Relaxed point defects in Na3Ca2Th3F18 (I-43m)

Each is one defect in a periodic cell, named by the atoms that it adds and removes. Nearby atoms may have rearranged, and its site needn't be the most stable one. Unless it was free, the lattice is the bulk crystal's, which may come from another functional.

One Th vacancy (Ca8F72Na12Th11), relaxed in r2SCAN+rVV10:
103
Lattice="0 0 -11.294 0 11.294 0 11.294 11.294 -11.294" pbc="T T T"
F 9.868 21.013 -21.03
Th 11.213 22.494 -19.726
F 9.814 15.708 -18.908
F 9.488 10.229 -18.619
F 9.983 18.698 -18.574
F 10.142 12.869 -18.517
F 7.258 12.648 -18.433
F 7.7 15.139 -17.434
F 7.64 7.756 -17.281
Th 9.068 17.078 -17.195
Na 8.693 11.521 -16.884
Th 5.653 9.019 -16.815
F 10.398 21.572 -16.03
F 9.848 15.453 -15.802
F 7.359 10.053 -15.701
F 7.321 13.075 -15.644
F 9.925 18.592 -15.644
F 5.86 15.465 -15.457
F 10.21 12.846 -15.253
F 7.826 17.091 -15.156
F 4.434 9.749 -14.99
F 6.413 7.85 -14.859
F 3.576 5.064 -14.404
Na 11.208 17.092 -14.308
Na 5.929 11.554 -14.24
Ca 8.678 14.201 -14.192
Ca 8.566 19.713 -14.126
Th 5.773 5.822 -13.792
F 9.067 10.761 -13.768
F 11.008 20.167 -13.707
F 4.733 13.39 -13.637
F 10.364 15.375 -13.149
F 4.421 7.518 -12.963
F 1.906 10.219 -13.016
F 7.269 15.553 -12.976
F 7.339 12.777 -12.864
F 9.918 18.135 -12.786
F 7.221 18.314 -12.59
F 1.64 7.396 -12.493
F 6.62 10.219 -12.534
F 9.84 12.986 -12.458
F 2.138 3.887 -12.146
F 8.89 8.958 -11.91
F 10.818 21.969 -11.852
F 4.973 5.125 -11.741
Na 5.738 14.032 -11.583
Th 8.379 11.246 -11.513
Th 0.11 3.195 -11.326
Na 8.531 16.951 -11.33
Th 11.125 19.475 -11.334
F 0.207 5.521 -11.199
Na 2.71 5.844 -11.16
Na 5.511 8.792 -11.073
F 9.472 15.065 -10.352
F 7.243 12.806 -10.164
F 4.304 13.207 -10.082
F 7.02 15.8 -10.075
F 1.091 1.385 -9.957
F 4.062 7.152 -9.887
F 1.156 9.828 -9.908
F 7.265 10.104 -9.889
F 9.673 18.426 -9.941
F 6.768 7.359 -9.788
F 9.771 12.462 -9.832
F 1.256 7.333 -9.692
F 4.281 9.902 -9.542
F 0.953 3.841 -9.335
F 3.565 4.595 -9.254
Na 5.556 11.595 -8.955
Th 5.512 5.669 -8.882
Ca 2.769 13.831 -8.703
Ca 2.853 8.64 -8.558
Ca 8.321 14.172 -8.574
Na 0.156 5.786 -8.482
Ca 8.248 8.531 -8.423
F 6.043 14.715 -8.066
F 7.569 17.232 -7.759
F 5.231 7.454 -7.364
F 1.042 9.576 -7.305
F 6.658 9.886 -7.312
F 1.547 12.308 -7.302
F 4.221 12.864 -7.267
F 2.465 6.803 -7.152
F 1.925 3.773 -6.842
F 4.652 4.874 -6.603
F 3.714 9.57 -6.584
F 0.252 5.719 -5.963
Th 5.748 13.845 -5.86
Na 2.856 11.394 -5.666
Na 0.125 2.735 -5.596
Na 0.188 8.463 -5.551
Th 2.61 5.371 -5.418
F 5.235 11.626 -5.242
F 3.616 14.356 -4.94
F 4.252 7.076 -4.687
F 1.618 9.855 -4.301
F 1.607 7.002 -4.104
F 1.655 12.53 -4.137
F 1.289 4.123 -3.989
Ca 2.772 8.509 -2.853
Th 0.162 11.143 -2.931
Ca 2.77 2.799 -2.783
F 1.092 1.684 -1.635
